Relaxed structures: Pm-3m BaZrO3(100) on F-43m GaP(110)

6 cells of BaZrO3(100) on 5 of GaP(110), with [012] along [1-11]; the film is strained by +2.4% and −3.4% in the plane and +0.5% along its normal. The learned potential PET-MAD placed the film on the substrate, for up to three pairs of terminations. DFT then relaxed up to 6 Å on each side of the interface, with the rest of the substrate held and the rest of the film rigid, and the same atoms of each slab alone.

The interface (30 Ba, 50 Ga, 90 O, 50 P and 30 Zr atoms), relaxed in r2SCAN+rVV10:
250
Lattice="-7.6854 5.4344 0 -3.8427 -10.8689 0 0 0 53.76" pbc="T T F"
P -3.849 -9.667 7.369
P -7.692 -4.232 7.369
P -3.849 -4.232 7.369
P -7.692 1.202 7.369
P -3.849 1.202 7.369
Ga -5.77 -8.53 7.97
Ga -9.613 -3.096 7.97
Ga -5.77 -3.096 7.97
Ga -1.927 -3.096 7.97
Ga -5.77 2.338 7.97
Ga -7.686 -5.433 9.419
Ga -3.843 -5.433 9.419
Ga -7.686 0.001 9.419
Ga -3.843 0.001 9.419
Ga 0 0.001 9.419
P -5.766 -6.791 9.505
P -9.609 -1.357 9.505
P -5.766 -1.357 9.505
P -1.924 -1.357 9.505
P -5.766 4.078 9.505
P -3.843 -9.533 11.396
Ga -5.763 -8.165 11.434
P -7.686 -4.099 11.396
P -3.843 -4.099 11.396
Ga -9.606 -2.731 11.434
Ga -5.763 -2.731 11.434
Ga -1.92 -2.731 11.434
P -7.686 1.336 11.396
P -3.843 1.336 11.396
Ga -5.763 2.704 11.434
P -5.764 -6.793 13.332
Ga -7.685 -5.434 13.332
Ga -3.843 -5.434 13.332
P -9.607 -1.359 13.332
P -5.764 -1.359 13.332
P -1.921 -1.359 13.332
Ga -7.685 0 13.332
Ga -3.843 0 13.332
Ga 0 0 13.332
P -5.764 4.076 13.332
P -3.843 -9.51 15.254
Ga -5.764 -8.152 15.254
P -7.685 -4.076 15.254
P -3.843 -4.076 15.254
Ga -9.607 -2.717 15.254
Ga -5.764 -2.717 15.254
Ga -1.921 -2.717 15.254
P -7.685 1.359 15.254
P -3.843 1.359 15.254
Ga -5.764 2.717 15.254
P -5.764 -6.793 17.175
Ga -7.685 -5.434 17.175
Ga -3.843 -5.434 17.175
P -9.607 -1.359 17.175
P -5.764 -1.359 17.175
P -1.921 -1.359 17.175
Ga -7.685 0 17.175
Ga -3.843 0 17.175
Ga 0 0 17.175
P -5.764 4.076 17.175
P -3.843 -9.51 19.096
Ga -5.764 -8.152 19.096
P -7.685 -4.076 19.096
P -3.843 -4.076 19.096
Ga -9.607 -2.717 19.096
Ga -5.764 -2.717 19.096
Ga -1.921 -2.717 19.096
P -7.685 1.359 19.096
P -3.843 1.359 19.096
Ga -5.764 2.717 19.096
P -5.759 -6.816 21.02
Ga -7.706 -5.491 20.963
Ga -3.832 -5.463 20.965
Ga -11.524 -5.429 21.05
P -9.596 -1.364 21.011
P -1.915 -1.353 21.013
P -5.76 -1.332 20.994
Ga -3.832 0.016 21.014
P -5.788 4.03 21.048
Ga -7.689 0.034 21.077
P -7.705 -4.029 22.808
Ga -5.764 -2.764 22.848
P -3.802 -4.052 22.857
Ga -9.658 -2.723 22.936
P -3.842 -9.57 23.026
Ga -5.698 -8.155 22.977
Ga -1.884 -2.679 22.957
P -3.835 1.404 22.957
P -7.704 1.335 23.09
Ga -5.798 2.737 23.06
Ga -3.808 -5.816 24.32
Ga -7.63 -5.69 24.359
Ga -3.859 -0.386 24.42
P -5.789 -1.542 24.794
Ga -7.732 -0.226 24.936
P -5.746 -6.864 24.987
P -9.557 -6.767 24.977
P -9.668 -1.598 24.98
P -1.921 -1.506 25.011
Ga -0.059 -0.016 25.064
O -4.168 -9.966 26.693
O -7.457 0.231 26.765
Zr -8.36 -7.123 27.533
Zr -10.147 -3.404 27.452
Zr -6.376 -1.707 27.515
Zr -2.615 0.109 27.547
O -3.41 1.97 27.487
Zr -4.527 -5.334 27.624
O -9.201 -5.234 27.641
O -2.591 -4.378 27.612
Zr -8.38 2.003 27.593
O -5.467 -3.446 27.665
O -8.277 -2.507 27.66
O -4.415 -0.709 27.684
O -3.612 -7.154 27.776
O -6.437 -6.144 27.802
O -6.414 2.814 27.791
O -1.516 -1.629 27.975
Ba -7.397 -4.388 29.538
O -10.348 -3.548 29.519
O -6.466 -1.438 29.536
O -2.433 0.336 29.542
Ba -5.488 -7.953 29.59
O -8.33 -7.138 29.603
O -4.458 -5.229 29.616
Ba -3.534 -2.585 29.57
Ba -9.363 -0.787 29.578
Ba -5.4 1.093 29.597
O -8.238 1.65 29.558
Ba -7.281 4.683 29.564
O -8.341 -2.533 31.649
O -1.59 -1.671 31.573
O -4.449 -0.776 31.65
Zr -8.321 -7.091 31.692
O -3.515 -7.085 31.661
O -6.386 -6.211 31.7
O -9.253 -5.262 31.698
Zr -4.487 -5.271 31.71
O -2.558 -4.37 31.721
Zr -10.258 -3.474 31.672
O -5.468 -3.461 31.666
Zr -6.414 -1.641 31.675
Zr -2.539 0.154 31.684
Zr -8.315 1.946 31.69
O -3.547 1.943 31.713
O -6.422 2.898 31.682
O -4.473 -9.812 31.756
O -7.319 0.172 31.819
Ba -5.439 -7.997 33.778
O -8.322 -7.091 33.778
O -4.479 -5.28 33.778
Ba -7.361 -4.374 33.778
O -10.243 -3.468 33.778
Ba -3.518 -2.563 33.778
O -6.4 -1.657 33.778
Ba -9.282 -0.751 33.778
O -2.557 0.155 33.778
Ba -5.439 1.06 33.778
O -8.322 1.966 33.778
Ba -7.361 4.683 33.778
O -4.479 -9.809 35.887
Zr -8.322 -7.091 35.887
O -3.518 -7.091 35.887
O -6.4 -6.186 35.887
O -9.282 -5.28 35.887
Zr -4.479 -5.28 35.887
O -2.557 -4.374 35.887
Zr -10.243 -3.468 35.887
O -5.439 -3.468 35.887
O -8.322 -2.563 35.887
Zr -6.4 -1.657 35.887
O -1.597 -1.657 35.887
O -4.479 -0.751 35.887
O -7.361 0.155 35.887
Zr -2.557 0.155 35.887
Zr -8.322 1.966 35.887
O -3.518 1.966 35.887
O -6.4 2.872 35.887
Ba -5.439 -7.997 37.995
O -8.322 -7.091 37.995
O -4.479 -5.28 37.995
Ba -7.361 -4.374 37.995
O -10.243 -3.468 37.995
Ba -3.518 -2.563 37.995
O -6.4 -1.657 37.995
Ba -9.282 -0.751 37.995
O -2.557 0.155 37.995
Ba -5.439 1.06 37.995
O -8.322 1.966 37.995
Ba -7.361 4.683 37.995
O -4.479 -9.809 40.104
Zr -8.322 -7.091 40.104
O -3.518 -7.091 40.104
O -6.4 -6.186 40.104
O -9.282 -5.28 40.104
Zr -4.479 -5.28 40.104
O -2.557 -4.374 40.104
Zr -10.243 -3.468 40.104
O -5.439 -3.468 40.104
O -8.322 -2.563 40.104
Zr -6.4 -1.657 40.104
O -1.597 -1.657 40.104
O -4.479 -0.751 40.104
O -7.361 0.155 40.104
Zr -2.557 0.155 40.104
Zr -8.322 1.966 40.104
O -3.518 1.966 40.104
O -6.4 2.872 40.104
Ba -5.435 -7.997 42.175
O -8.324 -7.094 42.199
O -4.481 -5.282 42.199
Ba -7.357 -4.374 42.175
O -10.245 -3.471 42.199
Ba -3.514 -2.562 42.175
O -6.402 -1.659 42.199
Ba -9.278 -0.751 42.175
O -2.56 0.152 42.199
Ba -5.435 1.061 42.175
O -8.324 1.964 42.199
Ba -7.357 4.684 42.175
O -4.482 -9.817 44.344
O -3.536 -7.103 44.314
O -6.404 -6.195 44.344
O -9.3 -5.291 44.314
O -2.561 -4.383 44.344
O -5.458 -3.48 44.314
O -8.325 -2.571 44.344
O -1.615 -1.668 44.314
O -4.482 -0.76 44.344
O -7.379 0.143 44.314
O -3.536 1.955 44.314
O -6.404 2.863 44.344
Zr -8.319 -7.092 44.356
Zr -4.477 -5.28 44.356
Zr -10.241 -3.469 44.356
Zr -6.398 -1.657 44.356
Zr -2.555 0.154 44.356
Zr -8.319 1.965 44.356
Ba -5.43 -7.995 46.265
Ba -7.351 -4.372 46.265
Ba -3.509 -2.56 46.265
Ba -9.273 -0.749 46.265
Ba -5.43 1.063 46.265
Ba -7.351 4.685 46.265
O -8.331 -7.098 46.404
O -4.488 -5.287 46.404
O -10.252 -3.476 46.404
O -6.409 -1.664 46.404
O -2.567 0.147 46.404
O -8.331 1.959 46.404

The strained slab of Pm-3m BaZrO3(100) alone (30 Ba, 90 O and 30 Zr atoms), relaxed in r2SCAN+rVV10:
150
Lattice="-7.6854 5.4344 0 -3.8427 -10.8689 0 0 0 32" pbc="T T F"
O -3.515 -7.095 6.524
O -9.279 -5.283 6.524
O -5.436 -3.471 6.524
O -1.594 -1.66 6.524
O -7.358 0.151 6.524
O -3.515 1.963 6.524
Zr -8.321 -7.093 6.65
Zr -4.478 -5.282 6.65
Zr -10.242 -3.47 6.65
Zr -6.399 -1.659 6.65
Zr -2.556 0.153 6.65
Zr -8.321 1.964 6.65
O -4.475 -9.812 6.691
O -6.396 -6.189 6.691
O -2.553 -4.378 6.691
O -8.317 -2.566 6.691
O -4.474 -0.755 6.691
O -6.396 2.868 6.691
Ba -5.435 -7.998 8.571
O -8.319 -7.094 8.64
O -4.476 -5.283 8.64
Ba -7.356 -4.375 8.571
O -10.24 -3.471 8.64
Ba -3.513 -2.564 8.571
O -6.397 -1.66 8.64
Ba -9.277 -0.752 8.571
O -2.555 0.151 8.64
Ba -5.435 1.059 8.571
O -8.319 1.963 8.64
Ba -7.356 4.682 8.571
O -3.52 -7.095 10.746
O -9.284 -5.283 10.746
O -5.441 -3.472 10.746
O -1.599 -1.66 10.746
O -7.363 0.151 10.746
O -3.52 1.963 10.746
O -4.476 -9.812 10.769
Zr -8.321 -7.092 10.768
O -6.398 -6.189 10.769
Zr -4.478 -5.28 10.768
O -2.555 -4.378 10.769
Zr -10.242 -3.469 10.768
O -8.319 -2.566 10.769
Zr -6.4 -1.658 10.768
O -4.476 -0.755 10.769
Zr -2.557 0.154 10.768
Zr -8.321 1.965 10.768
O -6.398 2.868 10.769
Ba -5.437 -7.998 12.849
O -8.319 -7.092 12.849
O -4.476 -5.281 12.849
Ba -7.358 -4.375 12.849
O -10.24 -3.469 12.849
Ba -3.515 -2.563 12.849
O -6.397 -1.658 12.849
Ba -9.279 -0.752 12.849
O -2.555 0.154 12.849
Ba -5.437 1.059 12.849
O -8.319 1.965 12.849
Ba -7.358 4.682 12.849
O -4.476 -9.809 14.958
Zr -8.319 -7.092 14.958
O -3.515 -7.092 14.958
O -6.397 -6.186 14.958
O -9.279 -5.281 14.958
Zr -4.476 -5.281 14.958
O -2.555 -4.375 14.958
Zr -10.24 -3.469 14.958
O -5.437 -3.469 14.958
O -8.319 -2.563 14.958
Zr -6.397 -1.658 14.958
O -1.594 -1.658 14.958
O -4.476 -0.752 14.958
O -7.358 0.154 14.958
Zr -2.555 0.154 14.958
Zr -8.319 1.965 14.958
O -3.515 1.965 14.958
O -6.397 2.871 14.958
Ba -5.437 -7.998 17.066
O -8.319 -7.092 17.066
O -4.476 -5.281 17.066
Ba -7.358 -4.375 17.066
O -10.24 -3.469 17.066
Ba -3.515 -2.563 17.066
O -6.397 -1.658 17.066
Ba -9.279 -0.752 17.066
O -2.555 0.154 17.066
Ba -5.437 1.059 17.066
O -8.319 1.965 17.066
Ba -7.358 4.682 17.066
O -4.476 -9.809 19.175
Zr -8.319 -7.092 19.175
O -3.515 -7.092 19.175
O -6.397 -6.186 19.175
O -9.279 -5.281 19.175
Zr -4.476 -5.281 19.175
O -2.555 -4.375 19.175
Zr -10.24 -3.469 19.175
O -5.437 -3.469 19.175
O -8.319 -2.563 19.175
Zr -6.397 -1.658 19.175
O -1.594 -1.658 19.175
O -4.476 -0.752 19.175
O -7.358 0.154 19.175
Zr -2.555 0.154 19.175
Zr -8.319 1.965 19.175
O -3.515 1.965 19.175
O -6.397 2.871 19.175
Ba -5.432 -7.998 21.247
Ba -7.354 -4.375 21.247
Ba -3.511 -2.563 21.247
Ba -9.275 -0.752 21.247
Ba -5.432 1.06 21.247
Ba -7.354 4.683 21.247
O -8.321 -7.095 21.27
O -4.478 -5.283 21.27
O -10.242 -3.472 21.27
O -6.399 -1.66 21.27
O -2.557 0.151 21.27
O -8.321 1.963 21.27
O -4.479 -9.818 23.416
Zr -8.317 -7.093 23.427
O -3.534 -7.104 23.385
O -6.401 -6.195 23.416
O -9.298 -5.292 23.385
Zr -4.474 -5.281 23.427
O -2.558 -4.384 23.416
Zr -10.238 -3.47 23.427
O -5.455 -3.481 23.385
O -8.322 -2.572 23.416
Zr -6.395 -1.658 23.427
O -1.612 -1.669 23.385
O -4.479 -0.761 23.416
O -7.376 0.142 23.385
Zr -2.553 0.153 23.427
Zr -8.317 1.965 23.427
O -3.534 1.954 23.385
O -6.401 2.862 23.416
Ba -5.427 -7.996 25.337
Ba -7.348 -4.373 25.337
Ba -3.506 -2.561 25.337
Ba -9.27 -0.75 25.337
Ba -5.427 1.062 25.337
Ba -7.348 4.684 25.337
O -8.328 -7.099 25.476
O -4.485 -5.288 25.476
O -10.249 -3.476 25.476
O -6.407 -1.665 25.476
O -2.564 0.147 25.476
O -8.328 1.958 25.476

The interface (30 Ba, 50 Ga, 90 O, 50 P and 30 Zr atoms), relaxed in r2SCAN+rVV10:
250
Lattice="-7.6854 5.4344 0 -3.8427 -10.8689 0 0 0 53.76" pbc="T T F"
P -3.849 -9.667 7.06
P -7.692 -4.232 7.06
P -3.849 -4.232 7.06
P -7.692 1.202 7.06
P -3.849 1.202 7.06
Ga -5.77 -8.53 7.66
Ga -9.613 -3.096 7.66
Ga -5.77 -3.096 7.66
Ga -1.927 -3.096 7.66
Ga -5.77 2.338 7.66
Ga -7.686 -5.433 9.11
Ga -3.843 -5.433 9.11
Ga -7.686 0.001 9.11
Ga -3.843 0.001 9.11
Ga 0 0.001 9.11
P -5.766 -6.791 9.195
P -9.609 -1.357 9.195
P -5.766 -1.357 9.195
P -1.924 -1.357 9.195
P -5.766 4.078 9.195
P -3.843 -9.533 11.087
Ga -5.763 -8.165 11.124
P -7.686 -4.099 11.087
P -3.843 -4.099 11.087
Ga -9.606 -2.731 11.124
Ga -5.763 -2.731 11.124
Ga -1.92 -2.731 11.124
P -7.686 1.336 11.087
P -3.843 1.336 11.087
Ga -5.763 2.704 11.124
P -5.764 -6.793 13.023
Ga -7.685 -5.434 13.023
Ga -3.843 -5.434 13.023
P -9.607 -1.359 13.023
P -5.764 -1.359 13.023
P -1.921 -1.359 13.023
Ga -7.685 0 13.023
Ga -3.843 0 13.023
Ga 0 0 13.023
P -5.764 4.076 13.023
P -3.843 -9.51 14.944
Ga -5.764 -8.152 14.944
P -7.685 -4.076 14.944
P -3.843 -4.076 14.944
Ga -9.607 -2.717 14.944
Ga -5.764 -2.717 14.944
Ga -1.921 -2.717 14.944
P -7.685 1.359 14.944
P -3.843 1.359 14.944
Ga -5.764 2.717 14.944
P -5.764 -6.793 16.866
Ga -7.685 -5.434 16.866
Ga -3.843 -5.434 16.866
P -9.607 -1.359 16.866
P -5.764 -1.359 16.866
P -1.921 -1.359 16.866
Ga -7.685 0 16.866
Ga -3.843 0 16.866
Ga 0 0 16.866
P -5.764 4.076 16.866
P -3.843 -9.51 18.787
Ga -5.764 -8.152 18.787
P -7.685 -4.076 18.787
P -3.843 -4.076 18.787
Ga -9.607 -2.717 18.787
Ga -5.764 -2.717 18.787
Ga -1.921 -2.717 18.787
P -7.685 1.359 18.787
P -3.843 1.359 18.787
Ga -5.764 2.717 18.787
P -5.77 -6.822 20.732
Ga -3.852 -5.452 20.695
Ga -7.684 -5.445 20.702
P -9.609 -1.384 20.734
P -5.763 -1.372 20.721
P -1.923 -1.366 20.713
Ga -7.687 -0.017 20.68
Ga -3.844 0.003 20.707
P -5.765 4.062 20.726
Ga -7.685 5.431 20.706
P -7.688 -4.087 22.648
P -3.869 -4.056 22.613
Ga -1.935 -2.728 22.648
P -7.681 1.371 22.602
P -3.84 -9.506 22.651
Ga -5.742 -8.118 22.733
Ga -9.605 -2.715 22.716
Ga -5.797 -2.692 22.695
P -3.84 1.377 22.659
Ga -5.762 2.742 22.699
Ga -7.694 -0.389 24.091
Ga -7.669 -5.797 24.236
Ga -3.828 -5.752 24.188
Ga -3.89 -0.385 24.179
Ga -7.695 5.109 24.249
P -9.61 -1.495 24.748
P -1.941 -1.515 24.654
P -5.737 -6.934 24.795
P -5.802 -1.528 24.777
P -5.76 3.912 24.763
O -4.7 -10.169 27.681
O -6.915 -6.254 27.723
O -2.963 -4.71 27.688
O -4.855 -0.856 27.72
Ba -3.81 -7.399 27.821
Ba -5.835 -3.736 27.801
O -8.621 -2.967 27.766
Ba -3.96 1.73 27.817
O -6.792 2.469 27.77
Ba -9.63 -5.537 27.892
Ba -1.914 -1.958 27.89
Ba -7.703 -0.122 27.873
O -5.822 -8.276 29.636
Zr -4.837 -10.079 29.746
O -3.89 -2.841 29.743
O -8.68 -7.41 29.79
Zr -6.766 -6.452 29.767
O -4.853 -5.571 29.785
Zr -2.938 -4.663 29.752
O -10.62 -3.71 29.821
Zr -8.667 -2.848 29.797
O -6.74 -1.958 29.778
O -9.619 -1.023 29.774
Zr -4.829 -1.017 29.769
O -2.911 -0.112 29.778
O -8.713 1.692 29.813
Zr -6.768 2.585 29.8
O -7.713 4.409 29.848
O -5.841 0.759 29.919
O -7.766 -4.676 29.982
O -4.865 -10.052 31.901
Ba -3.879 -7.369 31.945
O -6.73 -6.525 31.915
Ba -9.651 -5.556 31.943
O -2.948 -4.655 31.906
Ba -5.795 -3.748 31.937
O -8.694 -2.796 31.938
Ba -1.962 -1.934 31.939
O -4.807 -1.056 31.919
Ba -7.727 -0.121 31.944
Ba -3.879 1.686 31.941
O -6.779 2.603 31.94
Zr -4.843 -10.087 34.016
O -5.804 -8.275 34.016
O -8.686 -7.37 34.016
Zr -6.764 -6.464 34.016
O -4.843 -5.558 34.016
O -7.725 -4.652 34.016
Zr -2.922 -4.652 34.016
O -10.607 -3.747 34.016
Zr -8.686 -2.841 34.016
O -3.882 -2.841 34.016
O -6.764 -1.935 34.016
O -9.646 -1.03 34.016
Zr -4.843 -1.03 34.016
O -2.922 -0.124 34.016
O -5.804 0.782 34.016
O -8.686 1.688 34.016
Zr -6.764 2.594 34.016
O -7.725 4.405 34.016
O -4.843 -10.087 36.124
Ba -3.882 -7.37 36.124
O -6.764 -6.464 36.124
Ba -9.646 -5.558 36.124
O -2.922 -4.652 36.124
Ba -5.804 -3.747 36.124
O -8.686 -2.841 36.124
Ba -1.961 -1.935 36.124
O -4.843 -1.03 36.124
Ba -7.725 -0.124 36.124
Ba -3.882 1.688 36.124
O -6.764 2.594 36.124
Zr -4.843 -10.087 38.233
O -5.804 -8.275 38.233
O -8.686 -7.37 38.233
Zr -6.764 -6.464 38.233
O -4.843 -5.558 38.233
O -7.725 -4.652 38.233
Zr -2.922 -4.652 38.233
O -10.607 -3.747 38.233
Zr -8.686 -2.841 38.233
O -3.882 -2.841 38.233
O -6.764 -1.935 38.233
O -9.646 -1.03 38.233
Zr -4.843 -1.03 38.233
O -2.922 -0.124 38.233
O -5.804 0.782 38.233
O -8.686 1.688 38.233
Zr -6.764 2.594 38.233
O -7.725 4.405 38.233
O -4.843 -10.087 40.341
Ba -3.882 -7.37 40.341
O -6.764 -6.464 40.341
Ba -9.646 -5.558 40.341
O -2.922 -4.652 40.341
Ba -5.804 -3.747 40.341
O -8.686 -2.841 40.341
Ba -1.961 -1.935 40.341
O -4.843 -1.03 40.341
Ba -7.725 -0.124 40.341
Ba -3.882 1.688 40.341
O -6.764 2.594 40.341
Zr -4.848 -10.088 42.423
O -5.8 -8.274 42.444
O -8.682 -7.37 42.421
Zr -6.769 -6.465 42.423
O -4.84 -5.558 42.421
O -7.721 -4.651 42.444
Zr -2.926 -4.653 42.423
O -10.604 -3.747 42.421
Zr -8.69 -2.842 42.423
O -3.878 -2.839 42.444
O -6.761 -1.935 42.421
O -9.642 -1.028 42.444
Zr -4.848 -1.03 42.423
O -2.918 -0.124 42.421
O -5.8 0.784 42.444
O -8.682 1.688 42.421
Zr -6.769 2.593 42.423
O -7.721 4.407 42.444
O -4.842 -10.089 44.551
Ba -3.882 -7.37 44.62
O -6.763 -6.466 44.551
Ba -9.646 -5.559 44.62
O -2.921 -4.654 44.551
Ba -5.804 -3.747 44.62
O -8.685 -2.843 44.551
Ba -1.961 -1.936 44.62
O -4.842 -1.031 44.551
Ba -7.725 -0.124 44.62
Ba -3.882 1.687 44.62
O -6.763 2.592 44.551
Zr -4.844 -10.089 46.541
O -8.683 -7.371 46.5
Zr -6.765 -6.466 46.541
O -4.84 -5.559 46.5
Zr -2.923 -4.655 46.541
O -10.604 -3.748 46.5
Zr -8.687 -2.843 46.541
O -6.762 -1.936 46.5
Zr -4.844 -1.032 46.541
O -2.919 -0.125 46.5
O -8.683 1.687 46.5
Zr -6.765 2.591 46.541
O -5.802 -8.278 46.667
O -7.723 -4.655 46.667
O -3.88 -2.844 46.667
O -9.644 -1.032 46.667
O -5.802 0.779 46.667
O -7.723 4.402 46.667

The strained slab of Pm-3m BaZrO3(100) alone (30 Ba, 90 O and 30 Zr atoms), relaxed in r2SCAN+rVV10:
150
Lattice="-7.6854 5.4344 0 -3.8427 -10.8689 0 0 0 32" pbc="T T F"
O -4.847 -10.104 6.527
O -6.8 -6.441 6.528
O -2.925 -4.667 6.527
O -8.703 -2.837 6.532
O -4.882 -1.007 6.528
O -6.778 2.599 6.532
Ba -3.855 -7.369 6.666
Ba -9.631 -5.56 6.663
Ba -5.795 -3.75 6.664
Ba -1.932 -1.934 6.666
Ba -7.71 -0.126 6.663
Ba -3.875 1.684 6.664
Zr -4.841 -10.085 8.574
O -5.813 -8.277 8.598
O -8.689 -7.374 8.599
Zr -6.763 -6.462 8.574
O -4.85 -5.556 8.588
O -7.74 -4.657 8.632
Zr -2.919 -4.65 8.574
O -10.612 -3.748 8.595
Zr -8.684 -2.84 8.581
O -3.891 -2.842 8.6
O -6.769 -1.94 8.599
O -9.66 -1.035 8.627
Zr -4.843 -1.028 8.575
O -2.929 -0.121 8.587
O -5.819 0.778 8.632
O -8.69 1.687 8.595
Zr -6.761 2.595 8.582
O -7.74 4.399 8.629
O -4.853 -10.08 10.726
O -6.763 -6.467 10.727
O -2.931 -4.645 10.726
O -8.692 -2.837 10.73
O -4.843 -1.032 10.727
O -6.77 2.598 10.73
Ba -3.885 -7.367 10.755
Ba -9.648 -5.556 10.754
Ba -5.804 -3.745 10.754
Ba -1.963 -1.932 10.755
Ba -7.726 -0.122 10.754
Ba -3.884 1.69 10.754
Zr -4.846 -10.084 12.825
O -5.807 -8.272 12.825
O -8.689 -7.366 12.825
Zr -6.768 -6.461 12.825
O -4.846 -5.555 12.825
O -7.728 -4.649 12.825
Zr -2.925 -4.649 12.825
O -10.61 -3.744 12.825
Zr -8.689 -2.838 12.825
O -3.886 -2.838 12.825
O -6.768 -1.932 12.825
O -9.65 -1.026 12.825
Zr -4.846 -1.026 12.825
O -2.925 -0.121 12.825
O -5.807 0.785 12.825
O -8.689 1.691 12.825
Zr -6.768 2.597 12.825
O -7.728 4.408 12.825
O -4.846 -10.084 14.934
Ba -3.886 -7.366 14.934
O -6.768 -6.461 14.934
Ba -9.65 -5.555 14.934
O -2.925 -4.649 14.934
Ba -5.807 -3.744 14.934
O -8.689 -2.838 14.934
Ba -1.964 -1.932 14.934
O -4.846 -1.026 14.934
Ba -7.728 -0.121 14.934
Ba -3.886 1.691 14.934
O -6.768 2.597 14.934
Zr -4.846 -10.084 17.042
O -5.807 -8.272 17.042
O -8.689 -7.366 17.042
Zr -6.768 -6.461 17.042
O -4.846 -5.555 17.042
O -7.728 -4.649 17.042
Zr -2.925 -4.649 17.042
O -10.61 -3.744 17.042
Zr -8.689 -2.838 17.042
O -3.886 -2.838 17.042
O -6.768 -1.932 17.042
O -9.65 -1.026 17.042
Zr -4.846 -1.026 17.042
O -2.925 -0.121 17.042
O -5.807 0.785 17.042
O -8.689 1.691 17.042
Zr -6.768 2.597 17.042
O -7.728 4.408 17.042
O -4.846 -10.084 19.151
Ba -3.886 -7.366 19.151
O -6.768 -6.461 19.151
Ba -9.65 -5.555 19.151
O -2.925 -4.649 19.151
Ba -5.807 -3.744 19.151
O -8.689 -2.838 19.151
Ba -1.964 -1.932 19.151
O -4.846 -1.026 19.151
Ba -7.728 -0.121 19.151
Ba -3.886 1.691 19.151
O -6.768 2.597 19.151
Zr -4.851 -10.084 21.232
O -8.686 -7.367 21.23
Zr -6.772 -6.461 21.232
O -4.843 -5.555 21.23
Zr -2.929 -4.65 21.232
O -10.607 -3.744 21.23
Zr -8.694 -2.838 21.232
O -6.764 -1.932 21.23
Zr -4.851 -1.027 21.232
O -2.922 -0.121 21.23
O -8.686 1.691 21.23
Zr -6.772 2.596 21.232
O -5.803 -8.27 21.253
O -7.724 -4.647 21.253
O -3.881 -2.836 21.253
O -9.646 -1.024 21.253
O -5.803 0.787 21.253
O -7.724 4.41 21.253
O -4.845 -10.085 23.36
Ba -3.886 -7.367 23.429
O -6.767 -6.462 23.36
Ba -9.65 -5.555 23.429
O -2.924 -4.651 23.36
Ba -5.807 -3.744 23.429
O -8.688 -2.839 23.36
Ba -1.964 -1.933 23.429
O -4.845 -1.028 23.36
Ba -7.728 -0.121 23.429
Ba -3.886 1.69 23.429
O -6.767 2.595 23.36
O -8.686 -7.367 25.309
O -4.844 -5.556 25.309
O -10.608 -3.745 25.309
O -6.765 -1.933 25.309
O -2.922 -0.122 25.309
O -8.686 1.69 25.309
Zr -4.847 -10.086 25.351
Zr -6.769 -6.463 25.351
Zr -2.926 -4.651 25.351
Zr -8.69 -2.84 25.351
Zr -4.847 -1.028 25.351
Zr -6.769 2.595 25.351
O -5.805 -8.275 25.477
O -7.726 -4.652 25.477
O -3.884 -2.841 25.477
O -9.648 -1.029 25.477
O -5.805 0.782 25.477
O -7.726 4.405 25.477
